Relaxed surfaces of Mn2Ni5Ge (Pbam)

Miller indices refer to the conventional cell with roughly a = 5.1 Å, b = 10.1 Å, c = 3.7 Å. A slab's termination, or an adsorbate's site, needn't be the most stable one. Unless it was free, the lattice is the bulk crystal's, which may come from another functional.

A (201) slab with O added as an adsorbate (8 Ge, 16 Mn, 40 Ni and 1 O atoms, net moment 57.8 μB), relaxed in RPBE with the first 32 atoms held:
65
Lattice="9.0977 0 0 0 10.1672 0 0 0 20.9861" pbc="T T F"
Mn 0.618 1.368 5.844
Mn 5.167 3.715 5.844
Ni 5.207 1.206 6.03
Ni 2.882 2.515 5.991
Ni 7.431 2.568 5.991
Ni 0.658 3.878 6.03
Ge 7.577 5.093 5.971
Ge 3.029 10.158 5.971
Ni 7.561 0.019 6.183
Ni 3.012 5.065 6.183
Mn 0.847 6.427 6.177
Mn 5.396 8.824 6.177
Ni 5.373 6.266 6.29
Ni 3.103 7.643 6.293
Ni 7.651 7.607 6.293
Ni 0.824 8.985 6.29
Ni 2.08 1.173 8.043
Mn 6.603 1.381 8.024
Ni 8.891 2.516 8.027
Ni 4.342 2.568 8.027
Mn 2.054 3.703 8.024
Ni 6.629 3.911 8.043
Ge 8.992 0 8.216
Ge 4.443 5.083 8.216
Ni 8.977 5.09 8.181
Ni 4.428 10.161 8.181
Ni 2.237 6.296 8.322
Ni 0.002 7.635 8.345
Ni 4.55 7.616 8.345
Ni 6.786 8.955 8.322
Mn 6.836 6.446 8.355
Mn 2.287 8.805 8.355
Mn 3.523 1.345 10.12
Ni 1.248 2.538 10.134
Ni 8.14 1.232 10.164
Ni 5.797 2.575 10.178
Mn 8.056 3.773 10.17
Ni 3.561 3.88 10.191
Ni 1.373 0.009 10.321
Ni 5.856 5.101 10.289
Ge 5.866 10.16 10.268
Ge 1.309 5.09 10.367
Ni 8.227 6.358 10.391
Mn 3.664 6.472 10.419
Ni 5.933 7.668 10.438
Mn 8.24 8.845 10.41
Ni 3.701 8.972 10.414
Ni 1.392 7.615 10.454
Ni 6.668 1.192 12.194
Ni 4.367 2.353 12.227
Ni 2.095 3.682 12.251
Ni 6.656 3.722 12.269
Ge 2.101 1.22 12.429
Mn 8.868 2.494 12.4
Ni 8.951 4.998 12.38
Ge 6.699 6.252 12.42
Ni 8.972 10.155 12.357
Mn 4.39 4.803 12.539
Ni 2.184 6.212 12.545
Ni 6.792 8.825 12.459
Ni 2.177 8.918 12.462
Ni 4.487 7.474 12.56
Mn 9.04 7.568 12.69
Mn 4.526 10.079 12.688
O 2.912 7.596 13.569

A (201) slab (8 Ge, 16 Mn and 40 Ni atoms, net moment 75.3 μB), relaxed in RPBE with the first 32 atoms held:
64
Lattice="9.0977 0 0 0 10.1672 0 0 0 20.9861" pbc="T T F"
Mn 0.618 1.368 5.844
Mn 5.167 3.715 5.844
Ni 5.207 1.206 6.03
Ni 2.882 2.515 5.991
Ni 7.431 2.568 5.991
Ni 0.658 3.878 6.03
Ge 7.577 5.093 5.971
Ge 3.029 10.158 5.971
Ni 7.561 0.019 6.183
Ni 3.012 5.065 6.183
Mn 0.847 6.427 6.177
Mn 5.396 8.824 6.177
Ni 5.373 6.266 6.29
Ni 3.103 7.643 6.293
Ni 7.651 7.607 6.293
Ni 0.824 8.985 6.29
Ni 2.08 1.173 8.043
Mn 6.603 1.381 8.024
Ni 8.891 2.516 8.027
Ni 4.342 2.568 8.027
Mn 2.054 3.703 8.024
Ni 6.629 3.911 8.043
Ge 8.992 0 8.216
Ge 4.443 5.083 8.216
Ni 8.977 5.09 8.181
Ni 4.428 10.161 8.181
Ni 2.237 6.296 8.322
Ni 0.002 7.635 8.345
Ni 4.55 7.616 8.345
Ni 6.786 8.955 8.322
Mn 6.836 6.446 8.355
Mn 2.287 8.805 8.355
Mn 3.487 1.362 10.13
Ni 5.773 2.532 10.142
Ni 1.224 2.55 10.141
Mn 8.036 3.72 10.13
Ni 8.087 1.211 10.165
Ni 3.537 3.871 10.164
Ni 1.346 0.006 10.306
Ge 1.331 5.084 10.27
Ni 5.895 5.077 10.307
Ge 5.88 10.166 10.269
Ni 8.244 6.253 10.444
Ni 3.695 8.995 10.445
Mn 3.719 6.464 10.461
Ni 1.432 7.599 10.459
Ni 5.98 7.651 10.46
Mn 8.268 8.785 10.46
Ni 4.95 1.178 12.193
Ni 2.672 2.522 12.192
Ni 7.219 2.559 12.193
Ni 0.402 3.903 12.193
Mn 0.377 1.343 12.31
Mn 4.926 3.738 12.309
Ni 2.761 5.101 12.303
Ni 7.308 10.148 12.302
Ge 2.745 0.008 12.513
Ge 7.295 5.073 12.513
Ni 5.114 6.287 12.456
Ni 7.44 7.597 12.493
Ni 2.891 7.652 12.494
Ni 0.565 8.961 12.455
Mn 0.606 6.451 12.643
Mn 5.155 8.798 12.645
